Relaxed structures: Pnnm NiSb2(010) on P63mc MoN(11-20)

6 cells of NiSb2(010) on 2 of MoN(11-20), with [100] along [1-100]; the film is strained by −2.3% and −4.0% in the plane and +2.5% along its normal. The learned potential PET-MAD placed the film on the substrate, for up to three pairs of terminations. DFT then relaxed up to 6 Å on each side of the interface, with the rest of the substrate held and the rest of the film rigid, and the same atoms of each slab alone.

The interface (80 Mo, 80 N, 24 Ni and 48 Sb atoms), relaxed in r2SCAN+rVV10:
232
Lattice="0 9.9304 0 -11.2741 0 0 0 0 40.32" pbc="T T F"
N -7.086 1.51 6.681
N -1.449 1.51 6.681
N -9.852 3.438 6.677
N -4.215 3.438 6.677
N -7.033 6.485 6.677
N -1.396 6.485 6.677
N -9.9 8.415 6.678
N -4.263 8.415 6.678
Mo -8.459 0.001 6.903
Mo -2.821 0.001 6.903
Mo -8.461 4.908 6.886
Mo -2.824 4.908 6.886
Mo -5.643 5.018 6.886
Mo -0.005 5.018 6.886
Mo -5.642 9.921 6.904
Mo -0.005 9.921 6.904
Mo -11.262 2.472 7.772
Mo -5.625 2.472 7.772
Mo -8.445 7.449 7.773
Mo -2.808 7.449 7.773
N -9.872 0.863 8.109
N -4.235 0.863 8.109
Mo -8.453 2.507 8.144
Mo -2.816 2.507 8.144
N -6.994 4.103 8.095
N -1.356 4.103 8.095
N -9.813 5.819 8.098
N -4.176 5.819 8.098
Mo -11.272 7.42 8.143
Mo -5.635 7.42 8.143
N -7.054 9.058 8.109
N -1.417 9.058 8.109
N -6.979 1.666 9.495
N -1.342 1.666 9.495
N -9.994 3.292 9.491
N -4.357 3.292 9.491
Mo -8.464 4.859 9.547
Mo -2.827 4.859 9.547
Mo -5.645 5.065 9.544
Mo -0.008 5.065 9.544
N -7.174 6.632 9.493
N -1.537 6.632 9.493
N -9.799 8.258 9.492
N -4.162 8.258 9.492
Mo -8.443 0.026 9.556
Mo -2.806 0.026 9.556
Mo -11.26 9.899 9.552
Mo -5.623 9.899 9.552
Mo -8.456 2.522 10.806
Mo -2.819 2.522 10.806
Mo -5.638 7.405 10.805
Mo -0.001 7.405 10.805
N -9.838 5.791 10.949
N -4.201 5.791 10.949
N -9.826 0.816 10.963
N -4.189 0.816 10.963
N -7.018 4.137 10.95
N -1.381 4.137 10.95
N -7.004 9.112 10.964
N -1.367 9.112 10.964
Mo -5.638 2.422 11.05
Mo -0.001 2.422 11.05
Mo -8.456 7.509 11.05
Mo -2.819 7.509 11.05
Mo -11.264 0.134 12.391
Mo -5.627 0.134 12.391
N -7.177 1.655 12.391
N -1.54 1.655 12.391
N -9.818 3.312 12.391
N -4.181 3.312 12.391
Mo -8.481 4.965 12.391
Mo -5.662 4.965 12.391
Mo -2.844 4.965 12.391
Mo -0.025 4.965 12.391
N -7 6.619 12.391
N -1.363 6.619 12.391
N -9.996 8.275 12.391
N -4.359 8.275 12.391
Mo -8.446 9.797 12.391
Mo -2.809 9.797 12.391
Mo -11.264 2.416 13.708
Mo -5.627 2.416 13.708
Mo -8.446 7.515 13.708
Mo -2.809 7.515 13.708
N -9.818 0.827 13.825
N -4.181 0.827 13.825
N -7 4.138 13.823
N -1.363 4.138 13.823
N -9.818 5.792 13.823
N -4.181 5.792 13.823
N -7 9.104 13.825
N -1.363 9.104 13.825
Mo -8.446 2.549 13.94
Mo -2.809 2.549 13.94
Mo -11.264 7.381 13.94
Mo -5.627 7.381 13.94
Mo -5.672 0.035 15.226
Mo -0.029 0.046 15.221
N -7.051 1.649 15.222
N -1.388 1.662 15.236
N -4.356 3.314 15.237
Mo -8.448 4.825 15.229
Mo -2.804 4.836 15.243
Mo -11.263 5.102 15.223
N -7.188 6.628 15.245
N -1.536 6.625 15.249
N -9.86 8.273 15.238
N -4.213 8.284 15.218
Mo -8.49 9.885 15.213
Mo -2.848 9.897 15.215
N -10.001 3.302 15.254
Mo -5.627 5.104 15.263
Mo -8.44 2.557 16.607
Mo -2.795 2.568 16.58
N -4.145 5.826 16.644
Mo -11.259 7.361 16.614
Mo -5.616 7.397 16.567
N -9.807 0.797 16.667
N -4.164 0.823 16.651
Mo -5.624 2.356 16.686
N -6.99 4.126 16.652
N -1.318 4.141 16.664
N -9.799 5.793 16.663
Mo -8.448 7.577 16.749
Mo -2.793 7.595 16.701
N -7.002 9.124 16.671
N -1.333 9.13 16.663
Mo -11.249 2.35 16.763
N -7.158 1.641 18.12
N -1.498 1.661 18.142
N -9.926 3.307 18.121
N -4.294 3.341 18.058
Mo -2.807 4.922 18.129
Mo -5.633 5.039 18.111
N -7.113 6.604 18.07
N -1.466 6.621 18.111
N -4.321 8.318 18.102
Mo -11.228 0.114 18.2
Mo -5.599 0.12 18.171
Mo -8.456 4.873 18.158
Mo -11.267 5.061 18.196
N -9.98 8.266 18.16
Mo -8.423 9.813 18.197
Mo -2.771 9.864 18.181
N -4.105 0.962 19.341
Mo -5.566 2.363 19.336
N -4.132 5.903 19.339
Mo -2.751 7.639 19.347
N -9.753 0.901 19.383
Mo -11.209 2.36 19.426
Mo -2.752 2.716 19.379
N -6.967 4.066 19.383
N -1.302 4.087 19.39
N -9.766 5.841 19.39
Mo -5.545 7.273 19.368
Mo -8.378 7.567 19.387
N -6.951 9.001 19.375
N -1.282 9.026 19.381
Mo -8.367 2.675 19.451
Mo -11.19 7.266 19.507
Sb -9.69 2.536 21.923
Sb -9.704 7.48 21.938
Sb -5.851 2.301 22.025
Sb -2.231 2.292 21.985
Sb -2.205 7.216 21.983
Sb -5.825 7.28 22.032
Ni -0.247 1.19 23.036
Ni -7.838 6.16 23.045
Ni -7.854 1.182 23.064
Ni -0.243 6.131 23.062
Ni -4.024 1.062 23.184
Ni -4.027 6.024 23.19
Sb -5.978 4.619 23.744
Sb -2.102 4.588 23.735
Sb -5.975 9.594 23.745
Sb -2.093 9.55 23.719
Sb -9.667 4.671 23.793
Sb -9.697 9.632 23.788
Sb -7.813 2.273 25.271
Sb -4.045 2.267 25.3
Sb -0.281 2.268 25.263
Sb -7.808 7.243 25.264
Sb -4.041 7.236 25.299
Sb -0.275 7.226 25.272
Ni -9.684 3.672 26.182
Ni -5.94 3.666 26.184
Ni -2.152 3.661 26.187
Ni -9.688 8.635 26.179
Ni -5.935 8.631 26.183
Ni -2.145 8.627 26.18
Sb -7.81 0.113 27.11
Sb -4.039 0.102 27.114
Sb -0.286 0.117 27.111
Sb -7.807 5.084 27.107
Sb -4.046 5.069 27.114
Sb -0.286 5.074 27.119
Sb -9.683 2.589 28.469
Sb -5.925 2.589 28.469
Sb -2.167 2.589 28.469
Sb -9.683 7.554 28.469
Sb -5.925 7.554 28.469
Sb -2.167 7.554 28.469
Ni -7.805 1.184 29.4
Ni -4.047 1.184 29.4
Ni -0.289 1.184 29.4
Ni -7.805 6.149 29.4
Ni -4.047 6.149 29.4
Ni -0.289 6.149 29.4
Sb -9.684 4.749 30.29
Sb -5.926 4.749 30.29
Sb -2.168 4.749 30.29
Sb -9.684 9.714 30.29
Sb -5.926 9.714 30.29
Sb -2.168 9.714 30.29
Sb -7.804 2.114 31.882
Sb -4.046 2.114 31.882
Sb -0.288 2.114 31.882
Sb -7.804 7.079 31.882
Sb -4.046 7.079 31.882
Sb -0.288 7.079 31.882
Ni -9.684 3.658 32.461
Ni -5.926 3.658 32.461
Ni -2.168 3.658 32.461
Ni -9.684 8.623 32.461
Ni -5.926 8.623 32.461
Ni -2.168 8.623 32.461
Sb -7.805 4.819 33.666
Sb -4.047 4.819 33.666
Sb -0.289 4.819 33.666
Sb -7.805 9.784 33.666
Sb -4.047 9.784 33.666
Sb -0.289 9.784 33.666

The strained slab of Pnnm NiSb2(010) alone (24 Ni and 48 Sb atoms), relaxed in r2SCAN+rVV10:
72
Lattice="0 9.9304 0 -11.2741 0 0 0 0 25.6" pbc="T T F"
Sb -9.723 2.378 6.884
Sb -5.965 2.378 6.884
Sb -2.207 2.378 6.884
Sb -9.723 7.343 6.885
Sb -5.965 7.343 6.885
Sb -2.207 7.343 6.885
Ni -7.844 1.178 8.1
Ni -4.086 1.178 8.1
Ni -0.328 1.178 8.1
Ni -7.845 6.143 8.1
Ni -4.086 6.143 8.1
Ni -0.328 6.143 8.1
Sb -9.723 4.604 8.711
Sb -5.965 4.604 8.711
Sb -2.207 4.604 8.711
Sb -9.723 9.57 8.711
Sb -5.965 9.57 8.711
Sb -2.207 9.57 8.711
Sb -7.844 2.318 10.253
Sb -4.086 2.318 10.253
Sb -0.328 2.317 10.253
Sb -7.844 7.283 10.252
Sb -4.086 7.283 10.252
Sb -0.328 7.283 10.253
Ni -9.723 3.699 11.197
Ni -5.965 3.699 11.197
Ni -2.207 3.699 11.197
Ni -9.723 8.665 11.197
Ni -5.965 8.664 11.197
Ni -2.207 8.664 11.197
Sb -7.844 0.152 12.11
Sb -4.086 0.152 12.11
Sb -0.328 0.152 12.11
Sb -7.844 5.117 12.11
Sb -4.086 5.117 12.11
Sb -0.328 5.117 12.11
Sb -9.723 2.622 13.476
Sb -5.965 2.622 13.476
Sb -2.207 2.622 13.476
Sb -9.723 7.587 13.476
Sb -5.965 7.587 13.476
Sb -2.207 7.587 13.476
Ni -7.845 1.217 14.407
Ni -4.087 1.217 14.407
Ni -0.329 1.217 14.407
Ni -7.845 6.182 14.407
Ni -4.087 6.182 14.407
Ni -0.329 6.182 14.407
Sb -9.723 4.782 15.297
Sb -5.965 4.782 15.297
Sb -2.207 4.782 15.297
Sb -9.723 9.747 15.297
Sb -5.965 9.747 15.297
Sb -2.207 9.747 15.297
Sb -7.844 2.147 16.889
Sb -4.086 2.147 16.889
Sb -0.328 2.147 16.889
Sb -7.844 7.112 16.889
Sb -4.086 7.112 16.889
Sb -0.328 7.112 16.889
Ni -9.724 3.691 17.468
Ni -5.966 3.691 17.468
Ni -2.208 3.691 17.468
Ni -9.724 8.656 17.468
Ni -5.966 8.656 17.468
Ni -2.208 8.656 17.468
Sb -7.845 4.852 18.673
Sb -4.087 4.852 18.673
Sb -0.329 4.852 18.673
Sb -7.845 9.817 18.673
Sb -4.087 9.817 18.673
Sb -0.329 9.817 18.673

The interface (80 Mo, 80 N, 24 Ni and 48 Sb atoms), relaxed in r2SCAN+rVV10:
232
Lattice="0 9.9304 0 -11.2741 0 0 0 0 40.32" pbc="T T F"
N -7.031 8.988 6.637
N -1.393 8.988 6.637
N -9.823 5.931 6.667
N -4.186 5.931 6.667
Mo -11.24 7.427 6.796
Mo -5.603 7.427 6.796
Mo -8.433 7.53 6.778
Mo -2.796 7.53 6.778
N -7.073 6.532 7.913
N -1.436 6.532 7.913
Mo -11.167 5.057 8.049
Mo -5.53 5.057 8.049
N -9.873 8.34 7.975
N -4.236 8.34 7.975
N -7.053 1.556 8.074
N -1.415 1.556 8.074
N -9.914 3.403 8.057
N -4.277 3.403 8.057
Mo -8.53 4.979 8.094
Mo -2.893 4.979 8.094
Mo -8.362 9.85 8.08
Mo -2.725 9.85 8.08
Mo -5.73 9.87 8.053
Mo -0.093 9.87 8.053
Mo -8.452 2.545 9.115
Mo -2.815 2.545 9.115
N -9.838 0.856 9.294
N -4.201 0.856 9.294
N -7.009 4.109 9.298
N -1.372 4.109 9.298
N -9.85 5.812 9.433
N -4.212 5.812 9.433
Mo -5.645 7.415 9.356
Mo -0.008 7.415 9.356
N -7.002 9.074 9.434
N -1.365 9.074 9.434
Mo -11.27 2.451 9.464
Mo -5.633 2.451 9.464
Mo -8.462 7.473 9.45
Mo -2.825 7.473 9.45
Mo -11.261 0.14 10.805
Mo -5.623 0.14 10.805
N -7.17 1.669 10.816
N -1.533 1.669 10.816
N -9.79 3.274 10.807
N -4.153 3.274 10.807
Mo -11.268 4.882 10.796
Mo -8.425 4.931 10.796
Mo -5.631 4.882 10.796
Mo -2.787 4.931 10.796
N -6.99 6.603 10.814
N -1.353 6.603 10.814
N -9.979 8.276 10.816
N -4.342 8.276 10.816
Mo -8.465 9.84 10.832
Mo -2.827 9.84 10.832
Mo -11.264 2.416 12.129
Mo -5.627 2.416 12.129
Mo -8.446 7.515 12.129
Mo -2.809 7.515 12.129
N -9.818 0.827 12.246
N -4.181 0.827 12.246
N -7 4.138 12.244
N -1.363 4.138 12.244
N -9.818 5.792 12.244
N -4.181 5.792 12.244
N -7 9.104 12.246
N -1.363 9.104 12.246
Mo -8.446 2.549 12.361
Mo -2.809 2.549 12.361
Mo -11.264 7.381 12.361
Mo -5.627 7.381 12.361
Mo -8.481 0 13.678
Mo -5.662 0 13.678
Mo -2.844 0 13.678
Mo -0.025 0 13.678
N -7 1.654 13.678
N -1.363 1.654 13.678
N -9.996 3.31 13.678
N -4.359 3.31 13.678
Mo -8.446 4.832 13.678
Mo -2.809 4.832 13.678
Mo -11.264 5.099 13.678
Mo -5.627 5.099 13.678
N -7.177 6.62 13.678
N -1.54 6.62 13.678
N -9.818 8.277 13.678
N -4.181 8.277 13.678
Mo -8.446 2.549 14.996
Mo -2.809 2.549 14.996
Mo -11.264 7.381 14.996
Mo -5.627 7.381 14.996
N -9.818 0.827 15.11
N -4.181 0.827 15.11
N -7 4.138 15.113
N -1.363 4.138 15.113
N -9.818 5.792 15.113
N -4.181 5.792 15.113
N -7 9.104 15.11
N -1.363 9.104 15.11
Mo -5.631 2.425 15.235
Mo -8.456 7.527 15.242
Mo -2.807 7.546 15.212
Mo -11.26 2.432 15.251
Mo -5.639 0.135 16.546
N -7.19 1.659 16.519
N -1.536 1.656 16.52
N -9.817 3.293 16.536
N -4.19 3.306 16.519
Mo -5.675 4.999 16.527
Mo -0.02 4.988 16.489
N -7.058 6.604 16.541
N -1.386 6.609 16.543
N -4.36 8.285 16.53
Mo -8.472 9.8 16.527
Mo -2.822 9.809 16.515
Mo -11.264 0.126 16.555
Mo -8.489 4.917 16.577
Mo -2.833 4.912 16.564
N -10.004 8.277 16.567
Mo -5.651 2.42 17.891
Mo -0.008 2.398 17.946
N -4.197 5.827 17.919
Mo -8.445 7.485 17.944
Mo -2.8 7.491 17.898
N -7.026 9.087 17.908
N -1.354 9.079 17.922
N -9.771 0.83 18.017
N -4.144 0.873 17.958
N -7.007 4.136 17.987
N -1.292 4.144 17.992
N -9.839 5.816 17.969
Mo -5.631 7.405 18.017
Mo -8.457 2.586 18.147
Mo -2.807 2.594 18.089
Mo -11.249 7.401 18.119
Mo -5.671 0.074 19.199
Mo -0.055 0.058 19.229
N -7.099 1.561 19.214
N -1.481 1.567 19.224
N -4.307 3.399 19.231
Mo -2.859 4.859 19.224
N -9.973 3.382 19.277
Mo -5.626 5.087 19.308
Mo -2.818 9.837 19.324
Mo -8.507 4.836 19.361
Mo -11.251 5.085 19.404
N -7.181 6.571 19.401
N -1.53 6.607 19.409
N -4.306 8.319 19.359
Mo -8.406 9.8 19.375
N -9.939 8.315 19.526
N -4.123 5.876 20.589
N -6.842 8.985 20.575
Mo -5.656 7.354 20.66
Mo -2.833 7.675 20.702
N -1.342 9.041 20.671
Mo -0.03 7.237 20.765
N -9.721 5.962 20.855
Mo -8.4 7.597 20.859
Sb -4.234 0.947 21.631
Sb -6.976 4.231 21.702
Sb -1.314 4.588 21.784
Sb -8.183 0.57 22.06
Sb -0.544 0.57 22.098
Sb -4.189 5.303 22.577
Ni -9.785 6.644 22.792
Ni -6.376 6.49 22.948
Ni -6.229 1.881 22.991
Ni -2.169 6.682 23.013
Ni -2.417 1.751 23.142
Sb -4.287 8.284 23.173
Ni -9.972 1.716 23.296
Sb -8.052 8.119 23.768
Sb -0.335 8.126 23.79
Sb -8.172 3.141 24.056
Sb -0.519 3.129 24.06
Sb -4.299 2.935 24.166
Sb -6.163 0.625 25.248
Sb -9.922 5.584 25.164
Sb -2.409 0.557 25.322
Sb -6.183 5.665 25.352
Sb -2.374 5.712 25.365
Sb -9.915 0.637 25.453
Ni -8.04 9.149 26.232
Ni -8.032 4.249 26.286
Ni -4.278 4.246 26.279
Ni -0.539 4.258 26.281
Ni -0.491 9.13 26.256
Ni -4.304 9.209 26.288
Sb -9.896 7.691 27.137
Sb -6.173 2.778 27.165
Sb -2.399 2.773 27.169
Sb -9.922 2.86 27.233
Sb -6.15 7.8 27.191
Sb -2.426 7.82 27.207
Sb -8.042 0.34 28.553
Sb -4.284 0.34 28.553
Sb -0.526 0.34 28.553
Sb -8.042 5.305 28.553
Sb -4.284 5.305 28.553
Sb -0.526 5.305 28.553
Ni -9.923 1.745 29.485
Ni -6.164 1.745 29.485
Ni -2.406 1.745 29.485
Ni -9.923 6.71 29.485
Ni -6.164 6.71 29.485
Ni -2.406 6.71 29.485
Sb -8.043 3.145 30.375
Sb -4.285 3.145 30.375
Sb -0.527 3.145 30.375
Sb -8.043 8.11 30.375
Sb -4.285 8.11 30.375
Sb -0.527 8.11 30.375
Sb -9.921 0.815 31.966
Sb -6.163 0.815 31.966
Sb -2.405 0.815 31.966
Sb -9.921 5.78 31.966
Sb -6.163 5.78 31.966
Sb -2.405 5.78 31.966
Ni -8.044 4.236 32.546
Ni -4.286 4.236 32.546
Ni -0.528 4.236 32.546
Ni -8.044 9.201 32.546
Ni -4.286 9.201 32.546
Ni -0.528 9.201 32.546
Sb -9.922 3.075 33.751
Sb -6.164 3.075 33.751
Sb -2.406 3.075 33.751
Sb -9.922 8.04 33.751
Sb -6.164 8.04 33.751
Sb -2.406 8.04 33.751

The interface (80 Mo, 80 N, 24 Ni and 48 Sb atoms), relaxed in r2SCAN+rVV10:
232
Lattice="0 9.9304 0 -11.2741 0 0 0 0 40.32" pbc="T T F"
N -9.823 0.957 6.686
N -4.186 0.957 6.686
N -7.004 3.988 6.698
N -1.367 3.988 6.698
N -9.821 5.939 6.694
N -4.184 5.939 6.694
N -7.008 8.97 6.69
N -1.371 8.97 6.69
Mo -11.246 2.392 6.885
Mo -5.609 2.392 6.885
Mo -8.422 2.537 6.913
Mo -2.785 2.537 6.913
Mo -11.242 7.383 6.912
Mo -5.605 7.383 6.912
Mo -8.424 7.53 6.887
Mo -2.787 7.53 6.887
Mo -5.643 0.042 7.984
Mo -0.006 0.042 7.984
Mo -8.45 4.908 7.993
Mo -2.812 4.908 7.993
Mo -11.267 5.015 8.003
Mo -5.63 5.015 8.003
Mo -8.462 9.88 7.983
Mo -2.825 9.88 7.983
N -7.089 1.625 8.126
N -1.452 1.625 8.126
N -9.934 3.333 8.107
N -4.297 3.333 8.107
N -7.114 6.589 8.108
N -1.477 6.589 8.108
N -9.909 8.297 8.127
N -4.272 8.297 8.127
N -9.793 0.824 9.505
N -4.156 0.824 9.505
Mo -8.461 2.588 9.525
Mo -2.824 2.588 9.525
N -6.996 4.144 9.489
N -1.359 4.144 9.489
N -9.812 5.778 9.487
N -4.175 5.778 9.487
Mo -5.643 7.337 9.523
Mo -0.006 7.337 9.523
N -6.975 9.098 9.507
N -1.338 9.098 9.507
Mo -5.639 2.415 9.602
Mo -0.002 2.415 9.602
Mo -8.46 7.512 9.605
Mo -2.823 7.512 9.605
Mo -11.269 0.136 10.932
Mo -5.632 0.136 10.932
Mo -8.447 4.908 10.899
Mo -2.81 4.908 10.899
Mo -11.267 5.019 10.894
Mo -5.63 5.019 10.894
Mo -8.45 9.794 10.933
Mo -2.813 9.794 10.933
N -7.172 1.655 10.958
N -1.535 1.655 10.958
N -9.859 3.314 10.961
N -4.222 3.314 10.961
N -7.037 6.616 10.963
N -1.4 6.616 10.963
N -9.992 8.272 10.957
N -4.355 8.272 10.957
Mo -11.264 2.416 12.267
Mo -5.627 2.416 12.267
Mo -8.446 7.515 12.267
Mo -2.809 7.515 12.267
N -9.818 0.827 12.384
N -4.181 0.827 12.384
N -7 4.138 12.381
N -1.363 4.138 12.381
N -9.818 5.792 12.381
N -4.181 5.792 12.381
N -7 9.104 12.384
N -1.363 9.104 12.384
Mo -8.446 2.549 12.499
Mo -2.809 2.549 12.499
Mo -11.264 7.381 12.499
Mo -5.627 7.381 12.499
Mo -8.481 0 13.816
Mo -5.662 0 13.816
Mo -2.844 0 13.816
Mo -0.025 0 13.816
N -7 1.654 13.816
N -1.363 1.654 13.816
N -9.996 3.31 13.816
N -4.359 3.31 13.816
Mo -8.446 4.832 13.816
Mo -2.809 4.832 13.816
Mo -11.264 5.099 13.816
Mo -5.627 5.099 13.816
N -7.177 6.62 13.816
N -1.54 6.62 13.816
N -9.818 8.277 13.816
N -4.181 8.277 13.816
Mo -8.438 2.571 15.144
Mo -2.805 2.567 15.145
Mo -11.261 7.365 15.142
Mo -5.618 7.36 15.14
N -9.809 0.841 15.22
N -4.167 0.821 15.249
N -6.961 4.142 15.227
N -1.353 4.146 15.232
N -9.801 5.799 15.209
N -4.154 5.783 15.248
N -6.98 9.1 15.231
N -1.365 9.105 15.238
Mo -11.264 2.409 15.364
Mo -5.628 2.394 15.375
Mo -8.44 7.518 15.375
Mo -2.813 7.536 15.38
Mo -0.019 0.128 16.613
N -9.838 3.33 16.65
Mo -8.462 4.938 16.613
Mo -0.011 5.034 16.622
Mo -8.471 9.819 16.612
Mo -5.651 0.114 16.674
N -7.18 1.658 16.674
N -1.551 1.663 16.673
N -4.202 3.304 16.669
Mo -2.833 4.9 16.687
Mo -5.643 5.016 16.679
N -7.006 6.623 16.669
N -1.391 6.626 16.661
N -9.999 8.281 16.657
N -4.364 8.268 16.683
Mo -2.838 9.809 16.682
Mo -0.004 2.446 18.04
Mo -8.458 7.526 18.041
N -4.166 0.821 18.143
N -9.795 0.851 18.07
Mo -5.64 2.402 18.051
N -6.985 4.116 18.086
N -1.333 4.128 18.108
N -9.798 5.835 18.072
N -4.15 5.795 18.127
Mo -2.82 7.527 18.076
N -6.982 9.093 18.108
N -1.338 9.111 18.123
Mo -8.434 2.539 18.312
Mo -2.818 2.562 18.305
Mo -11.258 7.418 18.293
Mo -5.621 7.37 18.312
Mo -0.072 0.2 19.335
Mo -8.491 4.854 19.35
Mo -8.53 9.828 19.331
Mo -5.706 0.111 19.41
N -7.084 1.573 19.415
N -1.488 1.595 19.408
N -9.952 3.436 19.351
N -4.322 3.385 19.39
Mo -2.85 4.835 19.443
Mo -5.676 5.084 19.419
Mo -0.031 5.133 19.362
N -7.123 6.53 19.387
N -1.503 6.538 19.383
N -4.286 8.336 19.41
N -9.933 8.397 19.377
Mo -2.891 9.807 19.423
Sb -4.319 0.08 21.913
Sb -4.308 5.045 21.917
Sb -8.159 4.812 22.018
Sb -0.486 4.8 21.995
Sb -8.174 9.769 22.004
Sb -0.497 9.761 21.982
Ni -6.151 3.703 23.04
Ni -2.48 3.703 23.036
Ni -6.16 8.671 23.038
Ni -2.485 8.665 23.03
Ni -9.966 3.572 23.19
Ni -9.975 8.543 23.189
Sb -0.63 2.144 23.72
Sb -8.017 2.161 23.721
Sb -8.025 7.136 23.731
Sb -0.632 7.116 23.727
Sb -4.313 2.22 23.775
Sb -4.322 7.19 23.773
Sb -9.958 4.787 25.294
Sb -6.189 4.79 25.254
Sb -2.449 4.785 25.255
Sb -2.448 9.747 25.255
Sb -9.957 9.753 25.296
Sb -6.19 9.758 25.254
Ni -8.061 1.219 26.173
Ni -4.316 1.224 26.167
Ni -0.579 1.215 26.173
Ni -8.062 6.183 26.172
Ni -4.316 6.19 26.166
Ni -0.579 6.181 26.174
Sb -9.958 2.62 27.105
Sb -6.193 2.635 27.097
Sb -2.442 2.632 27.102
Sb -9.957 7.586 27.106
Sb -6.194 7.599 27.097
Sb -2.443 7.598 27.104
Sb -8.076 0.143 28.459
Sb -4.318 0.143 28.459
Sb -0.56 0.143 28.459
Sb -8.076 5.108 28.459
Sb -4.318 5.108 28.459
Sb -0.56 5.108 28.459
Ni -9.957 3.703 29.39
Ni -6.199 3.703 29.39
Ni -2.441 3.703 29.39
Ni -9.957 8.668 29.39
Ni -6.199 8.668 29.39
Ni -2.441 8.668 29.39
Sb -8.077 2.303 30.28
Sb -4.319 2.303 30.28
Sb -0.561 2.303 30.28
Sb -8.077 7.268 30.28
Sb -4.319 7.268 30.28
Sb -0.561 7.268 30.28
Sb -9.956 4.633 31.871
Sb -6.197 4.633 31.871
Sb -2.439 4.633 31.871
Sb -9.956 9.598 31.871
Sb -6.197 9.598 31.871
Sb -2.439 9.598 31.871
Ni -8.078 1.212 32.451
Ni -4.32 1.212 32.451
Ni -0.562 1.212 32.451
Ni -8.078 6.177 32.451
Ni -4.32 6.177 32.451
Ni -0.562 6.177 32.451
Sb -9.956 2.373 33.656
Sb -6.198 2.373 33.656
Sb -2.44 2.373 33.656
Sb -9.956 7.338 33.656
Sb -6.198 7.338 33.656
Sb -2.44 7.338 33.656
